Computed properties of BaPbTeO6 (P312)

This crystal was derived from SrSnTeO6 (P312; itself a constructed crystal) by replacing Sn by Pb, then replacing Sr by Ba.

VASP relaxed the cell in r2SCAN, with PBE PAW potentials (O, Te, Ba_sv_GW, Pb_d), a 520 eV cutoff, Gaussian smearing of 0.02 eV. A copy was also relaxed with the hybrid HSE06 (VASP) and PBEsol (VASP).

Computing times, on virtual CPUs of a shared Intel Xeon server
Method | k-points | One run
r2SCAN (VASP) | 5×5×5 | not given
PBEsol (VASP) | 5×5×5 | not given
r2SCAN+D3(BJ) (GPAW) | 5×5×5 | 6.3 min on 4 CPUs
TASK (VASP) | 5×5×5 | not given
DD-PBE0 (VASP) | 3×3×3 | not given
HSE06 (VASP) | 3×3×3 | not given
One run is the wall time to compute the 9-atom cell from scratch, at fixed geometry with those k-points, plus any analysis of its bands, orbitals and charges, which differs between methods. One run of DD-PBE0 (VASP) leaves out the run for its permittivity. Semilocal runs correct the energies, forces and stresses of HSE06 (VASP) for a coarse k-mesh, and a single run's time leaves them out.

Spin-orbit coupling is left out of the properties listed below, though the crystal holds Pb and Te. The HSE06 k-mesh is coarse, which can put its gap about 0.05 eV off.

The crystal is trigonal (P312). Its primitive cell in POSCAR format:
BaPbTeO6
1.0
5.5 0 0
-2.75 4.7631 0
0 0 5.7154
O Ba Pb Te
6 1 1 1
Direct
0.3955 0.0327 0.6974
0.9673 0.3628 0.6974
0.6372 0.6045 0.6974
0.9673 0.6045 0.3026
0.6372 0.0327 0.3026
0.3955 0.3628 0.3026
0 0 0
0.3333 0.6667 0.5
0.6667 0.3333 0.5

Property | Method and value
Band gap (eV) | r2SCAN gives 2.33, HSE06 gives 3.46, PBEsol gives 1.85
Formation energy (eV/atom) | r2SCAN gives −1.705, HSE06 gives −1.553, PBEsol gives −1.609
Volume per atom (Å³) | r2SCAN gives 16.64, HSE06 gives 16.51, PBEsol gives 16.52
Mean static permittivity | PBEsol gives 11.5
Bulk modulus (GPa) | r2SCAN gives 85, PBEsol gives 82

In r2SCAN the gap is indirect; the valence edge is mainly O p; the conduction edge is mainly O p and Pb s. TASK in the program GPAW has no result, as it didn't converge within the allowed steps.

At 0 K, PBEsol finds no imaginary vibration at the zone centre.